Relaxed point defects in PbHf2GeO8 (I-42m)

Each is one defect in a periodic cell, named by the atoms that it adds and removes. Nearby atoms may have rearranged, and its site needn't be the most stable one. Unless it was free, the lattice is the bulk crystal's, which may come from another functional.

One interstitial Pb atom (Ge5Hf10O40Pb6, charge +3, atomic moments summing to 0.9 μB), loosely relaxed in r2SCAN:
61
Lattice="-7.5411 -2.5137 5.3517 -7.5411 -2.5137 -5.3517 2.5137 -7.5411 5.3517" pbc="T T T"
O -8.713 -3.635 -3.713
Hf -7.523 -5.033 -2.78
Hf -4.981 -2.477 -2.624
O -6.117 -3.973 -1.835
O -9.038 -5.909 -1.748
O -11.205 -3.918 -1.617
O -6.566 -6.553 -1.084
O -8.649 -3.509 -1.011
O -3.521 -3.26 -0.871
Ge -7.519 -7.616 0.015
Pb -10 -4.98 0.028
Pb -5.522 -5.03 0.017
Pb -2.74 -5.018 0
Ge -2.397 -2.175 0.135
O -1.376 -3.51 0.846
O -3.535 -6.781 0.867
O -8.616 -6.515 0.942
O -6.4 -8.626 0.965
O -13.726 -6.532 0.951
O -6.577 -3.492 1.078
O -3.647 -1.44 1.134
O -8.945 -9.075 1.682
O -3.984 -9.116 1.75
O -11.136 -6.039 1.706
O -6.164 -6.109 1.817
O -1.083 -5.904 1.776
O -3.867 -4.123 1.838
O -9.055 -4.033 1.805
Hf -10.012 -7.543 2.33
Hf -4.996 -7.579 2.604
Hf -5.014 -2.56 2.646
Hf -7.54 -10.087 2.71
Hf -7.605 -5.049 2.779
Hf -2.471 -5.032 3.027
O -6.497 -8.561 3.548
O -11.384 -8.468 3.528
O -1.484 -8.485 3.631
O -8.649 -6.64 3.596
O -3.578 -6.576 3.623
O -6.457 -3.599 3.59
O -11.156 -11.207 4.27
O -6.085 -6.067 4.343
O -8.938 -3.842 4.309
O -3.964 -9.012 4.354
O -1.102 -6.075 4.385
O -3.909 -3.964 4.404
O -8.938 -9.054 4.495
Ge -9.933 -10.382 5.246
Ge -5.057 -10.025 5.329
Pb -7.265 -7.537 5.342
Ge -5.033 -4.995 5.348
Pb -7.5 -2.504 5.315
Pb -2.559 -7.607 5.359
O -3.921 -6.067 6.292
O -8.924 -11.174 6.441
O -6.114 -9.018 6.367
O -3.53 -8.552 7.122
O -6.436 -6.521 7.099
Hf -7.548 -9.992 7.998
Hf -4.957 -7.516 8.083
O -6.053 -8.992 8.912

One interstitial Ge atom (Ge6Hf10O40Pb5, charge +4), loosely relaxed in r2SCAN:
61
Lattice="-7.5411 -2.5137 5.3517 -7.5411 -2.5137 -5.3517 2.5137 -7.5411 5.3517" pbc="T T T"
O -8.644 -3.54 -3.691
Hf -4.998 -2.511 -2.679
Hf -7.556 -4.912 -2.641
O -11.054 -4.061 -1.803
O -6.018 -3.981 -1.748
O -8.577 -3.542 -1.067
O -6.483 -6.469 -0.966
O -3.549 -3.608 -0.963
Pb -10.1 -5.033 -0.056
Pb -5.017 -5.039 -0.062
Ge -7.547 -7.531 0.011
Ge -2.483 -2.545 0.011
O -3.618 -6.533 0.89
O -6.426 -3.555 0.894
O -6.373 -8.521 0.951
O -8.561 -6.42 1.008
O -1.469 -3.658 1.008
O -3.655 -1.556 0.955
O -13.769 -6.407 1.145
O -3.922 -9.092 1.603
O -9.111 -3.986 1.629
O -8.922 -9.046 1.657
O -11.147 -6.195 1.773
O -5.975 -5.974 2.037
O -4.058 -4.105 2.036
Hf -4.971 -7.77 2.545
Hf -5.062 -2.307 2.545
Hf -7.787 -5.049 2.592
Hf -2.244 -5.019 2.6
Hf -7.53 -10.067 2.694
Hf -10.014 -7.679 2.708
Ge -5.015 -5.041 3.339
O -3.635 -6.375 3.425
O -6.39 -3.707 3.431
O -6.521 -8.53 3.547
O -11.555 -8.607 3.602
O -1.5 -8.491 3.551
O -8.506 -6.593 3.603
O -1.522 -3.479 3.605
O -11.088 -11.206 4.212
O -3.972 -8.929 4.213
O -9 -9.045 4.284
O -1.076 -6.008 4.278
O -8.953 -4.068 4.281
O -5.911 -5.98 4.654
O -4.108 -4.104 4.651
Ge -10.077 -10.11 5.262
Ge -4.985 -10.022 5.265
Pb -7.468 -7.554 5.294
Pb -2.481 -7.522 5.28
Pb -7.551 -2.557 5.279
Ge -5.011 -5.038 5.975
O -9.012 -11.171 6.274
O -6.051 -8.96 6.275
O -3.8 -6.188 6.499
O -8.466 -8.603 6.981
O -3.595 -8.531 6.951
O -6.424 -6.397 7.126
Hf -7.527 -10.066 7.957
Hf -5.028 -7.567 8.022
O -6.014 -9.126 8.901

One interstitial Ge atom (Ge6Hf10O40Pb5, charge +2), loosely relaxed in r2SCAN:
61
Lattice="-7.5411 -2.5137 5.3517 -7.5411 -2.5137 -5.3517 2.5137 -7.5411 5.3517" pbc="T T T"
O -8.73 -3.655 -3.432
Hf -5.044 -2.5 -2.693
Hf -7.322 -4.974 -2.556
O -11.001 -4.066 -2.072
O -6.032 -3.895 -1.617
O -3.668 -3.733 -1.178
O -6.594 -6.38 -0.972
O -8.553 -3.618 -0.914
Ge -2.527 -2.504 -0.679
Ge -7.563 -7.556 -0.019
Pb -10.057 -5.029 0.036
Pb -5.062 -10.034 0.068
Pb -5 -5.05 0.068
Ge -7.501 -2.541 0.072
O -1.59 -3.4 0.66
O -3.447 -1.616 0.67
O -8.622 -6.495 0.959
O -6.59 -8.614 1.081
O -13.69 -6.513 1.144
O -3.474 -6.468 1.079
O -6.422 -3.545 1.142
O -11.131 -6.046 1.719
O -8.982 -4.009 1.717
O -9.081 -9.044 1.751
O -4.042 -9.008 1.798
O -6.014 -6.071 1.799
O -0.983 -6.036 1.751
O -3.844 -3.884 1.916
Ge -2.516 -2.514 1.984
Hf -10.194 -7.571 2.624
Hf -7.559 -9.794 2.749
Hf -5.032 -7.543 2.742
Hf -7.533 -5.044 2.659
Hf -2.511 -5.29 2.75
Hf -5.255 -2.566 2.794
O -1.574 -3.479 3.276
O -8.735 -6.409 3.55
O -1.315 -8.687 3.557
O -11.52 -8.697 3.674
O -6.457 -8.517 3.719
O -3.606 -6.572 3.716
O -6.536 -3.651 3.736
O -8.903 -3.813 4.17
O -8.924 -9.054 4.331
O -1.142 -6.03 4.329
O -11.006 -11.219 4.383
O -3.936 -9.021 4.411
O -6.127 -6.066 4.41
O -4.013 -3.935 4.436
Ge -10.039 -10.045 5.338
Pb -2.523 -7.596 5.402
Pb -7.55 -7.482 5.399
Ge -5.076 -5.003 5.42
O -8.977 -11.101 6.316
O -6.051 -9.018 6.412
O -4.016 -6.068 6.413
O -3.525 -8.574 7.149
O -6.542 -6.51 7.147
Hf -7.407 -10.025 7.97
Hf -5.034 -7.541 7.997
O -6.088 -8.898 9.026

One interstitial Ge atom (Ge6Hf10O40Pb5, charge +3, atomic moments summing to 0.9 μB), loosely relaxed in r2SCAN:
61
Lattice="-7.5411 -2.5137 5.3517 -7.5411 -2.5137 -5.3517 2.5137 -7.5411 5.3517" pbc="T T T"
O -8.72 -3.647 -3.432
Hf -5.046 -2.505 -2.69
Hf -7.319 -4.978 -2.557
O -10.995 -4.068 -2.054
O -6.019 -3.914 -1.612
O -3.667 -3.737 -1.166
O -6.586 -6.385 -0.969
O -8.562 -3.619 -0.911
Ge -2.53 -2.5 -0.67
Ge -7.559 -7.563 -0.021
Pb -10.058 -5.029 0.046
Pb -5.057 -10.032 0.062
Pb -5.006 -5.054 0.062
Ge -7.502 -2.544 0.074
O -1.583 -3.407 0.657
O -3.458 -1.609 0.669
O -8.621 -6.5 0.953
O -6.574 -8.625 1.069
O -13.702 -6.503 1.132
O -3.489 -6.459 1.069
O -6.412 -3.553 1.131
O -9.09 -9.063 1.743
O -11.123 -6.041 1.729
O -0.973 -6.016 1.742
O -8.99 -4.015 1.728
O -4.065 -9.032 1.797
O -5.993 -6.05 1.797
O -3.854 -3.893 1.917
Ge -2.516 -2.514 1.989
Hf -10.188 -7.572 2.624
Hf -7.554 -9.79 2.748
Hf -5.033 -7.544 2.738
Hf -2.512 -5.294 2.747
Hf -7.53 -5.041 2.664
Hf -5.256 -2.563 2.793
O -1.577 -3.477 3.293
O -1.333 -8.674 3.562
O -8.716 -6.426 3.554
O -11.538 -8.676 3.677
O -6.473 -8.496 3.716
O -3.589 -6.594 3.712
O -6.551 -3.63 3.74
O -8.903 -3.808 4.182
O -8.93 -9.039 4.329
O -1.135 -6.048 4.328
O -11.016 -11.215 4.385
O -3.928 -9.024 4.413
O -6.133 -6.062 4.412
O -4.008 -3.931 4.439
Ge -10.043 -10.038 5.335
Pb -2.523 -7.589 5.394
Pb -7.549 -7.486 5.388
Ge -5.075 -4.999 5.424
O -8.979 -11.097 6.31
O -6.052 -9.01 6.407
O -4.015 -6.076 6.406
O -3.509 -8.558 7.145
O -6.558 -6.523 7.14
Hf -7.414 -10.023 7.971
Hf -5.034 -7.539 7.997
O -6.068 -8.919 9.028

O in place of one Hf atom (Ge5Hf9O41Pb5, charge -2), loosely relaxed in r2SCAN:
60
Lattice="-7.5411 -2.5137 5.3517 -7.5411 -2.5137 -5.3517 2.5137 -7.5411 5.3517" pbc="T T T"
O -8.514 -3.479 -3.465
Hf -5.085 -2.529 -2.67
Hf -7.552 -5.063 -2.645
O -5.988 -4.094 -1.799
O -10.999 -4.025 -1.834
O -3.546 -3.558 -1.007
O -6.513 -6.524 -0.915
O -8.372 -3.953 -0.859
Ge -7.641 -7.633 -0.062
Ge -7.599 -2.541 -0.073
Pb -10.026 -5.088 -0.009
Pb -5.017 -5.006 -0.013
Ge -2.499 -2.525 0.016
Pb -5.025 -9.974 0.104
O -3.307 -6.151 0.808
O -3.537 -1.386 0.926
O -6.721 -8.765 0.969
O -8.591 -6.527 0.988
O -1.44 -3.592 0.99
O -13.667 -6.49 1.083
O -6.504 -3.666 1.055
O -3.574 -8.918 1.379
O -9.156 -9.057 1.741
O -3.979 -3.887 1.736
O -11.096 -6.03 1.753
O -0.917 -6.012 1.791
O -9.029 -4.135 1.861
O -5.782 -5.984 1.978
Hf -2.523 -5.044 2.532
O -4.987 -6.997 2.603
Hf -7.595 -9.966 2.661
Hf -10.076 -7.552 2.683
Hf -5.027 -2.485 2.699
Hf -7.5 -5.018 2.815
O -3.895 -6.405 3.396
O -11.649 -8.515 3.479
O -1.513 -8.513 3.488
O -8.528 -6.613 3.543
O -1.544 -3.593 3.538
O -6.571 -3.41 3.623
O -6.437 -9.012 4.014
O -11.131 -11.016 4.26
O -9.066 -9.014 4.269
O -1.353 -6.042 4.327
O -3.733 -9.245 4.427
O -8.937 -4.002 4.398
O -4.063 -3.903 4.391
O -6.409 -5.867 4.518
Pb -7.517 -7.639 5.32
Pb -2.576 -7.613 5.308
Ge -10.085 -10.111 5.42
Ge -5.109 -5.002 5.361
O -8.654 -10.924 6.182
O -4.033 -6.151 6.214
O -5.981 -9.115 6.505
O -3.51 -8.56 7.094
O -6.539 -6.601 7.164
Hf -7.489 -10.116 7.964
Hf -5.034 -7.604 8.046
O -6.164 -8.999 9.059

O in place of one Hf atom (Ge5Hf9O41Pb5, charge -4), loosely relaxed in r2SCAN:
60
Lattice="-7.5411 -2.5137 5.3517 -7.5411 -2.5137 -5.3517 2.5137 -7.5411 5.3517" pbc="T T T"
O -8.503 -3.515 -3.462
Hf -7.561 -5.109 -2.652
Hf -5.094 -2.565 -2.658
O -10.952 -3.977 -1.875
O -6.011 -4.119 -1.796
O -6.514 -6.576 -0.954
O -3.554 -3.573 -0.968
O -8.331 -3.999 -0.83
Ge -7.606 -7.668 -0.077
Pb -10.023 -5.064 -0.004
Pb -5.031 -4.997 0.046
Ge -2.498 -2.52 0.016
Pb -4.955 -10.027 0.086
O -6.749 -8.926 0.858
O -8.719 -6.652 0.895
O -3.575 -1.412 0.908
O -3.333 -6.261 0.951
O -1.419 -3.573 0.968
O -13.664 -6.568 1.066
O -6.488 -3.54 1.067
O -3.536 -8.96 1.365
O -9.15 -9.055 1.73
O -11.061 -5.98 1.821
O -6.073 -5.985 1.766
O -9.018 -4.115 1.841
O -3.974 -3.94 1.875
O -5.558 -7.15 2.282
Hf -7.567 -9.963 2.599
Hf -2.52 -5.139 2.594
Hf -10.107 -7.563 2.691
Hf -5.006 -2.44 2.696
Hf -7.516 -4.964 2.818
O -1.519 -8.536 3.431
O -8.528 -6.593 3.502
O -1.573 -3.639 3.544
O -11.624 -8.53 3.601
O -6.559 -3.404 3.607
O -6.445 -9.075 4
O -3.634 -6.052 3.992
O -11.053 -11.021 4.245
O -1.063 -6.211 4.227
O -9.09 -8.946 4.283
O -3.761 -9.221 4.379
O -8.951 -4.003 4.39
O -6.366 -5.863 4.487
O -4.229 -3.579 4.541
Ge -5.085 -10.068 5.267
Pb -7.493 -7.619 5.291
Pb -2.608 -7.535 5.261
Ge -4.986 -5.05 5.286
Ge -10.058 -10.099 5.424
O -8.595 -10.87 6.14
O -4.06 -6.057 6.45
O -5.989 -9.066 6.455
O -8.448 -8.532 7.104
O -3.494 -8.5 7.078
O -6.559 -6.632 7.172
Hf -7.477 -10.075 7.983
Hf -5.009 -7.562 8.048
O -6.006 -9.06 8.979

O in place of one Hf atom (Ge5Hf9O41Pb5, charge -1, atomic moments summing to 0.9 μB), loosely relaxed in r2SCAN:
60
Lattice="-7.5411 -2.5137 5.3517 -7.5411 -2.5137 -5.3517 2.5137 -7.5411 5.3517" pbc="T T T"
O -8.511 -3.485 -3.481
Hf -7.536 -5.038 -2.652
Hf -5.081 -2.479 -2.704
O -11.003 -4.029 -1.796
O -5.991 -4.048 -1.806
O -3.526 -3.548 -1.025
O -6.498 -6.501 -0.893
O -8.422 -3.876 -0.888
Ge -7.644 -7.623 -0.066
Pb -4.986 -4.975 -0.071
Pb -10.025 -5.081 -0.002
Ge -7.561 -2.553 -0.042
Ge -2.477 -2.524 0.003
Pb -5.039 -9.952 0.103
O -3.346 -6.157 0.807
O -3.513 -1.415 0.949
O -6.746 -8.774 0.965
O -8.588 -6.52 0.995
O -6.517 -3.757 1.032
O -1.462 -3.61 1.004
O -13.645 -6.45 1.07
O -3.711 -8.895 1.453
O -11.099 -6.046 1.73
O -4.012 -3.922 1.732
O -9.14 -9.064 1.766
O -0.938 -6.016 1.768
O -9.045 -4.124 1.861
O -5.783 -6.147 1.992
Hf -2.502 -4.99 2.526
Hf -7.563 -9.969 2.691
Hf -10.049 -7.53 2.681
O -5.028 -7.054 2.674
Hf -5.002 -2.493 2.717
Hf -7.513 -4.994 2.812
O -3.964 -6.511 3.298
O -11.634 -8.508 3.456
O -1.506 -8.49 3.507
O -1.521 -3.568 3.532
O -8.52 -6.59 3.557
O -6.557 -3.403 3.618
O -6.436 -8.916 3.983
O -11.138 -11.016 4.278
O -9.043 -9.001 4.292
O -1.385 -6.015 4.329
O -3.724 -9.233 4.443
O -8.911 -4.01 4.388
O -4.008 -3.987 4.354
O -6.38 -5.841 4.507
Pb -7.494 -7.61 5.324
Ge -10.078 -10.077 5.383
Pb -2.518 -7.642 5.359
Ge -5.093 -4.99 5.391
O -8.762 -10.989 6.234
O -4.041 -6.208 6.173
O -5.978 -9.128 6.503
O -3.497 -8.597 7.105
O -6.529 -6.582 7.16
Hf -7.488 -10.096 7.96
Hf -5.02 -7.611 8.033
O -6.175 -8.982 9.056

O in place of one Hf atom (Ge5Hf9O41Pb5, charge -3, atomic moments summing to 0.9 μB), loosely relaxed in r2SCAN:
60
Lattice="-7.5411 -2.5137 5.3517 -7.5411 -2.5137 -5.3517 2.5137 -7.5411 5.3517" pbc="T T T"
O -8.508 -3.498 -3.472
Hf -7.577 -5.105 -2.655
Hf -5.1 -2.549 -2.67
O -10.958 -3.988 -1.869
O -6.003 -4.126 -1.809
O -3.554 -3.57 -0.971
O -6.49 -6.538 -0.93
O -8.362 -3.982 -0.853
Ge -7.594 -7.638 -0.058
Ge -7.608 -2.537 -0.084
Pb -10.034 -5.062 -0.005
Pb -5.012 -4.983 0
Ge -2.499 -2.514 0.018
Pb -4.961 -10.017 0.083
O -8.642 -6.569 0.932
O -3.359 -6.234 0.909
O -3.572 -1.407 0.913
O -6.676 -8.794 0.957
O -6.495 -3.632 1.033
O -1.419 -3.563 0.972
O -13.674 -6.556 1.056
O -3.57 -8.953 1.368
O -9.136 -9.038 1.715
O -11.067 -5.985 1.807
O -5.991 -6.022 1.804
O -4.008 -3.963 1.834
O -9.038 -4.101 1.853
O -5.473 -7.14 2.313
Hf -7.576 -9.959 2.617
Hf -2.54 -5.137 2.606
Hf -10.104 -7.564 2.679
Hf -5.003 -2.448 2.696
Hf -7.55 -4.969 2.805
O -1.524 -8.53 3.441
O -8.535 -6.595 3.514
O -1.573 -3.648 3.549
O -11.623 -8.528 3.59
O -6.569 -3.412 3.584
O -3.643 -6.165 3.917
O -6.457 -9.05 4.014
O -11.048 -11.029 4.235
O -9.086 -8.949 4.277
O -1.051 -6.199 4.274
O -3.762 -9.247 4.387
O -8.952 -3.996 4.389
O -6.369 -5.88 4.473
O -4.195 -3.655 4.497
Pb -7.504 -7.62 5.309
Pb -2.612 -7.547 5.256
Ge -5.016 -5.051 5.3
Ge -10.064 -10.09 5.409
O -8.627 -10.884 6.154
O -4.052 -6.062 6.422
O -5.987 -9.096 6.481
O -8.474 -8.534 7.113
O -3.498 -8.525 7.066
O -6.56 -6.636 7.176
Hf -7.485 -10.064 8
Hf -5.005 -7.575 8.042
O -6.02 -9.042 9.017

O in place of one Hf atom (Ge5Hf9O41Pb5, charge +1, atomic moments summing to 2.5 μB), loosely relaxed in r2SCAN:
60
Lattice="-7.5411 -2.5137 5.3517 -7.5411 -2.5137 -5.3517 2.5137 -7.5411 5.3517" pbc="T T T"
O -8.491 -3.529 -3.574
Hf -7.548 -5.03 -2.655
Hf -4.943 -2.555 -2.54
O -6.024 -4.09 -1.743
O -11.093 -4.028 -1.74
O -6.515 -6.554 -0.998
O -8.625 -3.509 -0.99
O -3.618 -3.548 -1.001
Ge -7.627 -7.614 -0.058
Pb -5.024 -5.098 0.008
Pb -10.078 -5.045 -0.002
Ge -7.497 -2.556 0.047
Ge -2.523 -2.527 -0.006
O -3.294 -6.178 0.83
O -6.745 -8.871 0.867
O -8.591 -6.492 0.971
O -13.534 -6.19 1.037
O -6.557 -3.716 1.046
O -1.519 -3.635 0.988
O -3.526 -1.458 1.03
O -6.181 -6.171 1.656
O -9.107 -9.076 1.753
O -11.035 -6.052 1.785
O -9.066 -4.036 1.76
O -4.082 -4.033 1.767
O -3.955 -8.644 2.045
Hf -7.558 -10.079 2.627
Hf -2.487 -5.004 2.555
Hf -10.049 -7.568 2.675
O -4.488 -7.558 2.654
Hf -7.541 -5.005 2.733
Hf -5.019 -2.546 2.693
O -3.593 -6.799 3.353
O -11.568 -8.561 3.54
O -1.539 -3.479 3.549
O -6.418 -8.648 3.642
O -1.42 -8.55 3.634
O -8.561 -6.577 3.566
O -6.571 -3.428 3.592
O -8.88 -9.054 4.287
O -1.335 -6.001 4.313
O -3.968 -4.032 4.332
O -6.3 -5.828 4.428
O -8.945 -4.046 4.365
O -11.237 -11.037 4.51
O -3.639 -9.279 4.549
Ge -10 -10.011 5.313
Pb -7.492 -7.499 5.306
Pb 2.42 -7.526 5.327
Pb -2.524 -7.614 5.407
Ge -5.095 -4.938 5.405
O -4.026 -6.127 6.244
O -6.006 -8.932 6.299
O -9.022 -11.106 6.366
O -8.449 -8.51 7.094
O -6.507 -6.433 7.072
O -3.525 -8.567 7.208
Hf -7.56 -10.079 7.977
Hf -5.075 -7.546 8.017
O -6.129 -9.036 8.913

O in place of one Pb atom (Ge5Hf10O41Pb4, charge -2), loosely relaxed in r2SCAN:
60
Lattice="-7.5411 -2.5137 5.3517 -7.5411 -2.5137 -5.3517 2.5137 -7.5411 5.3517" pbc="T T T"
O -8.603 -3.561 -3.635
Hf -5.09 -2.48 -2.781
Hf -7.399 -5.076 -2.733
O -10.994 -4.016 -1.827
O -6.052 -3.958 -1.727
O -6.486 -6.472 -0.979
O -8.555 -3.606 -1.022
O -3.556 -3.639 -0.986
Ge -7.525 -7.579 0.001
Pb -9.991 -5.012 -0.032
Pb -5.043 -5.043 -0.039
Ge -7.524 -2.517 -0.024
Ge -2.727 -2.716 0.286
O -1.033 -0.617 0.271
O -8.61 -6.461 0.938
O -3.514 -6.356 0.874
O -6.484 -3.604 0.971
O -3.622 -1.333 0.973
O -13.584 -6.589 1.142
O -1.421 -3.676 1.052
O -6.616 -8.477 1.207
O -3.862 -8.862 1.673
O -11.045 -5.962 1.748
O -3.879 -3.794 1.658
O -9.157 -9.043 1.777
O -5.944 -5.982 1.76
O -1.035 -6.042 1.757
O -9.004 -4.036 1.925
Hf -7.625 -9.942 2.648
Hf -5.055 -7.618 2.599
Hf -10.104 -7.489 2.642
Hf -7.434 -5.023 2.722
Hf -2.496 -4.995 2.669
Hf -5.096 -2.422 2.755
O -11.626 -8.508 3.493
O -8.527 -6.556 3.544
O -3.551 -6.522 3.471
O -1.444 -3.503 3.531
O -1.477 -8.575 3.569
O -6.362 -3.65 3.601
O -6.477 -8.622 3.662
O -11.024 -11.028 4.163
O -8.969 -9.006 4.332
O -3.978 -8.996 4.304
O -3.906 -3.963 4.338
O -6.104 -6.12 4.375
O -1.129 -6.047 4.362
O -8.898 -4.233 4.74
Ge -10.082 -10.086 5.315
Pb -7.54 -7.569 5.335
Pb -2.585 -7.493 5.278
Ge -5.08 -4.95 5.305
O -3.927 -6.021 6.233
O -8.909 -11.081 6.261
O -6.147 -9.085 6.323
O -3.64 -8.621 6.996
O -6.501 -6.637 7.14
Hf -7.554 -10.019 7.993
Hf -5.029 -7.669 8.119
O -6.182 -9.015 8.961

O in place of one Pb atom (Ge5Hf10O41Pb4, charge -4), loosely relaxed in r2SCAN:
60
Lattice="-7.5411 -2.5137 5.3517 -7.5411 -2.5137 -5.3517 2.5137 -7.5411 5.3517" pbc="T T T"
O -8.756 -3.808 -3.569
Hf -5.026 -2.467 -2.812
Hf -7.418 -4.931 -2.639
O -11.023 -4.028 -1.814
O -6.03 -3.801 -1.68
O -6.53 -6.145 -0.859
O -8.508 -3.647 -0.903
O -3.517 -3.607 -0.908
Ge -7.403 -7.596 -0.148
Pb -9.942 -5.078 -0.004
Pb -4.983 -4.93 0.049
Ge -7.504 -2.502 0.043
Ge -2.541 -2.599 0.247
O -8.568 -6.536 0.92
O -3.533 -6.385 0.889
O -3.631 -1.37 0.915
O -1.543 -3.86 0.996
O -6.452 -3.531 1.075
O -6.606 -8.497 1.167
O -13.52 -6.514 1.172
O -3.881 -8.863 1.726
O -9.163 -9.122 1.777
O -1.026 -6.114 1.802
O -10.962 -5.996 1.807
O -5.95 -5.991 1.821
O -3.952 -3.87 1.806
O -8.972 -4.017 1.878
Hf -7.533 -10.064 2.55
Hf -5.102 -7.64 2.637
Hf -10.015 -7.538 2.65
Hf -2.485 -5.022 2.682
Hf -7.461 -5.049 2.756
Hf -5.104 -2.439 2.769
O -1.464 -8.557 3.531
O -11.602 -8.447 3.51
O -8.43 -6.69 3.502
O -3.588 -6.534 3.482
O -1.427 -3.531 3.53
O -6.485 -8.729 3.673
O 1.143 -5.937 3.683
O -6.247 -3.77 3.695
O -11.095 -11.022 4.162
O -9.014 -9.017 4.372
O -4.026 -8.913 4.386
O -6.126 -6.197 4.428
O -1.22 -6.029 4.404
O -3.829 -4.02 4.434
O -8.85 -3.006 4.433
O -8.806 -4.476 4.467
Ge -10.112 -10.122 5.324
Pb -2.595 -7.486 5.278
Ge -5.133 -4.94 5.292
Pb -7.56 -7.643 5.388
O -8.976 -11.197 6.225
O -4.037 -6.095 6.264
O -6.097 -9.058 6.428
O -3.614 -8.597 7.039
O -6.562 -6.51 7.144
Hf -4.979 -7.477 8.013
Hf -7.442 -10.017 8.123

O in place of one Pb atom (Ge5Hf10O41Pb4, charge -1, atomic moments summing to 0.9 μB), loosely relaxed in r2SCAN:
60
Lattice="-7.5411 -2.5137 5.3517 -7.5411 -2.5137 -5.3517 2.5137 -7.5411 5.3517" pbc="T T T"
O -8.581 -3.543 -3.622
Hf -5.079 -2.457 -2.774
Hf -7.4 -5.131 -2.687
O -10.998 -4.019 -1.796
O -6.017 -3.974 -1.766
O -6.526 -6.454 -1.004
O -8.527 -3.651 -1.021
O -3.546 -3.599 -0.957
O -1.459 -1.458 -0.504
Pb -5.045 -5.058 -0.076
Ge -7.545 -7.581 -0.022
Pb -10.007 -5.016 -0.036
Ge -7.516 -2.548 -0.028
Ge -2.813 -2.755 0.423
O -0.721 -0.74 0.363
O -8.588 -6.443 0.946
O -3.472 -6.317 0.864
O -6.475 -3.654 0.946
O -1.353 -3.581 1.03
O -3.59 -1.258 1.004
O -6.657 -8.563 1.141
O -13.627 -6.612 1.115
O -3.882 -8.888 1.665
O -11.075 -5.984 1.726
O -5.92 -6.043 1.699
O -1.025 -6.016 1.732
O -3.855 -3.76 1.68
O -9.192 -8.991 1.784
O -9.008 -4.036 1.945
Hf -5.055 -7.645 2.595
Hf -7.413 -5.064 2.629
Hf -7.69 -9.915 2.651
Hf -10.092 -7.439 2.673
Hf -2.501 -5.038 2.677
Hf -5.127 -2.437 2.819
O -11.607 -8.502 3.504
O -3.566 -6.544 3.469
O -1.48 -3.527 3.537
O -6.492 -8.617 3.63
O -1.461 -8.564 3.574
O -8.539 -6.49 3.577
O -6.466 -3.641 3.568
O -11.023 -11.022 4.176
O -8.946 -8.999 4.321
O -3.975 -9.017 4.302
O -6.104 -6.121 4.337
O -1.165 -6.032 4.348
O -3.969 -3.968 4.33
Ge -10.061 -10.063 5.308
Pb -7.511 -7.555 5.324
Pb -2.589 -7.503 5.272
Ge -5.084 -4.992 5.318
O -3.973 -6.087 6.234
O -8.924 -11.08 6.27
O -6.148 -9.112 6.299
O -3.621 -8.661 7
O -6.488 -6.65 7.128
Hf -7.536 -9.998 7.979
Hf -4.994 -7.663 8.093
O -6.174 -8.985 8.943

O in place of one Pb atom (Ge5Hf10O41Pb4, charge -3, atomic moments summing to 0.9 μB), loosely relaxed in r2SCAN:
60
Lattice="-7.5411 -2.5137 5.3517 -7.5411 -2.5137 -5.3517 2.5137 -7.5411 5.3517" pbc="T T T"
O -8.669 -3.674 -3.474
Hf -5.033 -2.498 -2.815
Hf -7.445 -4.958 -2.678
O -11.017 -4.029 -1.79
O -6.058 -3.846 -1.702
O -6.506 -6.268 -0.947
O -8.532 -3.645 -0.853
O -3.565 -3.636 -0.948
O -1.376 -0.608 -0.676
Ge -7.423 -7.607 -0.124
Pb -9.962 -5.072 -0.004
Pb -5.031 -5.001 -0.017
Ge -7.497 -2.503 0.056
Ge -2.755 -2.758 0.374
O -8.53 -6.503 0.924
O -3.523 -6.36 0.875
O -1.47 -3.796 1.026
O -6.43 -3.566 1.04
O -3.627 -1.327 0.951
O -6.567 -8.511 1.132
O -13.507 -6.514 1.151
O -3.829 -8.855 1.689
O -3.874 -3.776 1.716
O -9.139 -9.088 1.756
O -1.053 -6.111 1.772
O -10.959 -5.998 1.778
O -5.914 -5.992 1.778
O -8.956 -3.987 2.02
Hf -7.545 -10.047 2.593
Hf -5.064 -7.65 2.599
Hf -10.009 -7.538 2.647
Hf -7.409 -5.063 2.734
Hf -2.487 -5.017 2.691
Hf -5.122 -2.399 2.789
O -11.6 -8.458 3.48
O -8.477 -6.615 3.533
O -3.576 -6.536 3.468
O -1.438 -3.529 3.543
O -6.486 -8.667 3.647
O -1.469 -8.575 3.555
O 1.195 -6.085 3.632
O -6.334 -3.682 3.645
O -11.063 -11.006 4.164
O -9.004 -8.999 4.363
O -4.027 -8.939 4.357
O -6.128 -6.129 4.386
O -1.191 -6.035 4.374
O -3.861 -4.027 4.381
O -8.863 -4.443 4.676
Ge -10.086 -10.111 5.337
Pb -2.584 -7.498 5.268
Ge -5.099 -4.962 5.312
Pb -7.536 -7.613 5.352
O -4.018 -6.112 6.248
O -8.917 -11.15 6.255
O -6.128 -9.061 6.396
O -3.639 -8.613 7.016
O -6.547 -6.535 7.096
Hf -5.002 -7.501 8.013
Hf -7.516 -9.978 8.095
